Relaxed structures: P-3m1 CaMg2As2(10-11) on Fm-3m CaS(100)

4 cells of CaMg2As2(10-11) on 8 of CaS(100), with [11-2-3] along [011]; the film is strained by −2.6% and −4.8% in the plane and +2.2% along its normal. The learned potential PET-MAD placed the film on the substrate, for up to three pairs of terminations. DFT then relaxed up to 6 Å on each side of the interface, with the rest of the substrate held and the rest of the film rigid, and the same atoms of each slab alone.

The interface (48 As, 80 Ca, 48 Mg and 56 S atoms), relaxed in r2SCAN+rVV10:
232
Lattice="-8.0386 0 0 -4.0193 -16.0772 0 0 0 51.2" pbc="T T F"
S -10.045 -14.069 6.565
S -6.026 -14.069 6.565
Ca -8.035 -12.061 6.646
Ca -4.016 -12.061 6.646
S -10.045 -10.05 6.565
S -6.026 -10.05 6.565
Ca -8.035 -8.041 6.646
Ca -4.016 -8.041 6.646
S -6.026 -6.031 6.565
S -2.006 -6.031 6.565
Ca -8.035 -4.022 6.646
Ca -4.016 -4.022 6.646
S -6.026 -2.012 6.565
S -2.006 -2.012 6.565
Ca -8.035 -0.003 6.646
Ca -4.016 -0.003 6.646
Ca -10.046 -14.068 9.405
Ca -6.027 -14.068 9.405
S -8.038 -12.058 9.44
S -4.019 -12.058 9.44
Ca -10.046 -10.049 9.405
Ca -6.027 -10.049 9.405
S -8.038 -8.039 9.44
S -4.019 -8.039 9.44
Ca -6.027 -6.03 9.405
Ca -2.007 -6.03 9.405
S -8.038 -4.02 9.44
S -4.019 -4.02 9.44
Ca -6.027 -2.01 9.405
Ca -2.007 -2.01 9.405
S -4.019 -0.001 9.44
S 0 -0.001 9.44
S -10.048 -14.067 12.262
S -6.029 -14.067 12.262
Ca -8.039 -12.058 12.262
Ca -4.019 -12.058 12.262
S -10.048 -10.048 12.262
S -6.029 -10.048 12.262
Ca -8.039 -8.039 12.262
Ca -4.019 -8.039 12.262
S -6.029 -6.029 12.262
S -2.01 -6.029 12.262
Ca -8.039 -4.019 12.262
Ca -4.019 -4.019 12.262
S -6.029 -2.01 12.262
S -2.01 -2.01 12.262
Ca -4.019 0 12.262
Ca 0 0 12.262
Ca -10.048 -14.067 15.104
Ca -6.029 -14.067 15.104
S -8.039 -12.058 15.104
S -4.019 -12.058 15.104
Ca -10.048 -10.048 15.104
Ca -6.029 -10.048 15.104
S -8.039 -8.039 15.104
S -4.019 -8.039 15.104
Ca -6.029 -6.029 15.104
Ca -2.01 -6.029 15.104
S -8.039 -4.019 15.104
S -4.019 -4.019 15.104
Ca -6.029 -2.01 15.104
Ca -2.01 -2.01 15.104
S -4.019 0 15.104
S 0 0 15.104
S -10.048 -14.067 17.947
S -6.029 -14.067 17.947
Ca -8.039 -12.058 17.947
Ca -4.019 -12.058 17.947
S -10.048 -10.048 17.947
S -6.029 -10.048 17.947
Ca -8.039 -8.039 17.947
Ca -4.019 -8.039 17.947
S -6.029 -6.029 17.947
S -2.01 -6.029 17.947
Ca -8.039 -4.019 17.947
Ca -4.019 -4.019 17.947
S -6.029 -2.01 17.947
S -2.01 -2.01 17.947
Ca -4.019 0 17.947
Ca 0 0 17.947
S -12.029 -16.073 20.735
Ca -6.064 -6.042 20.749
S -8.032 -16.063 20.805
Ca -9.986 -14.051 20.789
Ca -5.987 -14.057 20.794
S -3.971 -12.052 20.763
S -7.991 -12.046 20.818
Ca -10.02 -10.036 20.808
Ca -6.015 -10.046 20.762
S -8.061 -8.037 20.811
S -4.026 -8.046 20.774
Ca -2.059 -6.032 20.799
S -8.088 -4.034 20.769
S -4.062 -4.029 20.781
Ca -6.039 -2.035 20.76
Ca -2.05 -2.008 20.774
S -5.952 -10.075 23.541
S -6.155 -6.065 23.51
S -2.102 -1.958 23.54
Ca -7.942 -0.092 23.465
S -9.864 -14.024 23.613
Ca -3.804 -12.08 23.567
Ca -4.04 -8.044 23.619
Ca -8.282 -4.062 23.571
S -6.156 -2.118 23.564
Ca -7.954 -16.002 23.677
S -5.797 -14.076 23.654
Ca -7.934 -11.99 23.723
S -9.998 -10 23.699
Ca -8.15 -7.987 23.716
S -2.185 -5.993 23.675
Ca -4.14 -3.993 23.659
Mg -5.455 -10.445 25.919
Mg -6.149 -6.418 25.934
Mg -4.642 -14.428 25.959
Mg -7.026 -2.4 26.015
As -3.672 -12.163 26.63
As -4.457 -8.175 26.637
As -6.65 -0.006 26.599
As -5.302 -4.146 26.688
Ca -10.048 -9.704 26.76
Ca -2.804 -5.686 26.848
Ca -9.175 -13.68 26.913
As -8.424 -7.18 26.919
As -7.646 -11.199 27.027
As -1.337 -3.152 26.973
Ca -3.886 -1.677 27.107
As -6.712 -15.206 27.229
Mg -6.815 -8.846 27.945
Mg -7.716 -4.834 27.923
Mg -0.792 -0.774 27.924
Mg -5.93 -12.821 28.008
Mg -3.167 -12.092 29.219
Mg -4.096 -8.083 29.223
Mg -6.158 -0.037 29.209
Mg -5.059 -4.093 29.277
As -9.399 -13.771 30.007
As -10.368 -9.767 29.996
As -3.284 -5.764 30.017
As -4.343 -1.726 30.027
Ca -6.877 -15.264 30.296
Ca -7.898 -11.245 30.291
Ca -8.85 -7.244 30.274
Ca -1.79 -3.22 30.252
As -6.355 -8.715 30.524
As -7.341 -4.702 30.526
As -0.342 -0.675 30.547
As -5.386 -12.724 30.569
Mg -11.613 -14.409 31.317
Mg -4.579 -10.39 31.317
Mg -5.584 -6.37 31.317
Mg -6.589 -2.351 31.317
Mg -8.964 -13.671 32.626
Mg -9.969 -9.651 32.626
Mg -2.936 -5.632 32.626
Mg -3.94 -1.613 32.626
As -7.195 -15.352 33.408
As -8.2 -11.332 33.408
As -9.205 -7.313 33.408
As -2.171 -3.294 33.408
Ca -5.697 -12.818 33.663
Ca -6.702 -8.798 33.663
Ca -7.706 -4.779 33.663
Ca -0.673 -0.76 33.663
As -11.231 -14.299 33.925
As -4.197 -10.28 33.925
As -5.202 -6.261 33.925
As -6.207 -2.241 33.925
Mg -9.463 -15.979 34.709
Mg -10.468 -11.96 34.709
Mg -3.435 -7.941 34.709
Mg -4.439 -3.921 34.709
Mg -6.815 -15.241 36.018
Mg -7.82 -11.222 36.018
Mg -8.825 -7.202 36.018
Mg -1.791 -3.183 36.018
As -6.05 -12.903 36.8
As -7.055 -8.883 36.8
As -8.06 -4.864 36.8
As -1.026 -0.845 36.8
Ca -11.586 -14.388 37.055
Ca -4.552 -10.369 37.055
Ca -5.557 -6.349 37.055
Ca -6.562 -2.33 37.055
As -9.082 -15.87 37.317
As -10.087 -11.85 37.317
As -3.053 -7.831 37.317
As -4.058 -3.812 37.317
Mg -8.319 -13.53 38.101
Mg -9.324 -9.511 38.101
Mg -2.29 -5.492 38.101
Mg -3.295 -1.472 38.101
Mg -5.67 -12.792 39.41
Mg -6.675 -8.773 39.41
Mg -7.68 -4.753 39.41
Mg -0.646 -0.734 39.41
As -3.878 -14.471 40.133
As -4.883 -10.451 40.133
As -5.887 -6.432 40.133
As -6.892 -2.413 40.133
Ca -9.418 -15.951 40.43
Ca -10.422 -11.931 40.43
Ca -3.389 -7.912 40.43
Ca -4.394 -3.893 40.43
As -7.91 -13.403 40.721
As -8.915 -9.384 40.721
As -1.881 -5.364 40.721
As -2.886 -1.345 40.721
Mg -6.108 -15.075 41.502
Mg -7.113 -11.056 41.502
Mg -8.118 -7.036 41.502
Mg -1.084 -3.017 41.502
Mg -11.451 -14.335 42.715
Mg -4.418 -10.315 42.715
Mg -5.422 -6.296 42.715
Mg -6.427 -2.277 42.715
As -9.717 -16.027 43.58
As -10.722 -12.007 43.58
As -3.688 -7.988 43.58
As -4.693 -3.969 43.58
Ca -8.27 -13.498 43.775
Ca -9.274 -9.478 43.775
Ca -2.241 -5.459 43.775
Ca -3.245 -1.44 43.775
As -5.734 -14.954 44.133
As -6.739 -10.935 44.133
As -7.744 -6.916 44.133
As -8.749 -2.897 44.133
Mg -4.918 -12.604 44.672
Mg -5.923 -8.585 44.672
Mg -6.928 -4.565 44.672
Mg -7.933 -0.546 44.672

The strained slab of P-3m1 CaMg2As2(10-11) alone (48 As, 24 Ca and 48 Mg atoms), relaxed in r2SCAN+rVV10:
120
Lattice="-8.0386 0 0 -4.0193 -16.0772 0 0 0 32" pbc="T T F"
Mg -4.304 -14.582 6.69
Mg -5.309 -10.562 6.689
Mg -6.314 -6.543 6.69
Mg -7.319 -2.524 6.689
As -3.485 -12.231 7.21
As -4.49 -8.211 7.21
As -5.495 -4.192 7.21
As -6.499 -0.173 7.21
Ca -8.999 -13.693 7.609
Ca -10.005 -9.674 7.609
Ca -2.971 -5.654 7.609
Ca -3.976 -1.635 7.61
As -6.545 -15.184 7.753
As -7.55 -11.165 7.752
As -8.555 -7.146 7.752
As -1.521 -3.126 7.752
Mg -5.813 -12.854 8.614
Mg -6.818 -8.836 8.614
Mg -7.823 -4.816 8.614
Mg -0.788 -0.797 8.614
Mg -3.123 -12.112 9.852
Mg -4.128 -8.092 9.852
Mg -5.133 -4.073 9.852
Mg -6.138 -0.054 9.852
As -9.366 -13.786 10.646
As -10.371 -9.766 10.646
As -3.337 -5.747 10.646
As -4.342 -1.728 10.646
Ca -6.851 -15.259 10.914
Ca -7.856 -11.24 10.915
Ca -8.861 -7.221 10.915
Ca -1.827 -3.201 10.915
As -5.355 -12.719 11.201
As -6.359 -8.7 11.201
As -7.364 -4.681 11.201
As -0.331 -0.661 11.201
Mg -11.605 -14.397 11.954
Mg -4.571 -10.378 11.954
Mg -5.576 -6.358 11.954
Mg -6.581 -2.339 11.954
Mg -8.956 -13.659 13.263
Mg -9.961 -9.639 13.263
Mg -2.927 -5.62 13.263
Mg -3.932 -1.601 13.263
As -7.187 -15.34 14.046
As -8.192 -11.32 14.046
As -9.196 -7.301 14.046
As -2.163 -3.282 14.046
Ca -5.689 -12.806 14.3
Ca -6.693 -8.786 14.3
Ca -7.698 -4.767 14.3
Ca -0.664 -0.748 14.3
As -11.223 -14.287 14.562
As -4.189 -10.268 14.562
As -5.194 -6.249 14.562
As -6.199 -2.229 14.562
Mg -9.455 -15.967 15.346
Mg -10.46 -11.948 15.346
Mg -3.426 -7.929 15.346
Mg -4.431 -3.909 15.346
Mg -6.807 -15.229 16.655
Mg -7.811 -11.21 16.655
Mg -8.816 -7.19 16.655
Mg -1.782 -3.171 16.655
As -6.042 -12.891 17.438
As -7.047 -8.871 17.438
As -8.052 -4.852 17.438
As -1.018 -0.833 17.438
Ca -11.578 -14.376 17.692
Ca -4.544 -10.357 17.692
Ca -5.549 -6.337 17.692
Ca -6.553 -2.318 17.692
As -9.073 -15.858 17.954
As -10.078 -11.838 17.954
As -3.044 -7.819 17.954
As -4.049 -3.8 17.954
Mg -8.31 -13.518 18.738
Mg -9.315 -9.499 18.738
Mg -2.282 -5.48 18.738
Mg -3.286 -1.46 18.738
Mg -5.662 -12.78 20.047
Mg -6.667 -8.761 20.047
Mg -7.671 -4.741 20.047
Mg -0.638 -0.722 20.047
As -3.869 -14.459 20.77
As -4.874 -10.44 20.77
As -5.879 -6.42 20.77
As -6.884 -2.401 20.77
Ca -9.409 -15.939 21.067
Ca -10.414 -11.919 21.067
Ca -3.38 -7.9 21.067
Ca -4.385 -3.881 21.067
As -7.902 -13.391 21.358
As -8.907 -9.372 21.358
As -1.873 -5.352 21.358
As -2.878 -1.333 21.358
Mg -6.1 -15.063 22.14
Mg -7.105 -11.043 22.14
Mg -8.11 -7.024 22.14
Mg -1.076 -3.005 22.14
Mg -11.443 -14.322 23.353
Mg -4.409 -10.303 23.353
Mg -5.414 -6.284 23.353
Mg -6.419 -2.265 23.353
As -9.709 -16.015 24.217
As -10.714 -11.995 24.217
As -3.68 -7.976 24.217
As -4.685 -3.957 24.217
Ca -8.261 -13.486 24.413
Ca -9.266 -9.466 24.413
Ca -2.232 -5.447 24.413
Ca -3.237 -1.428 24.413
As -5.726 -14.942 24.771
As -6.731 -10.923 24.771
As -7.735 -6.904 24.771
As -8.74 -2.885 24.771
Mg -4.91 -12.592 25.309
Mg -5.915 -8.573 25.309
Mg -6.92 -4.553 25.309
Mg -7.925 -0.534 25.309
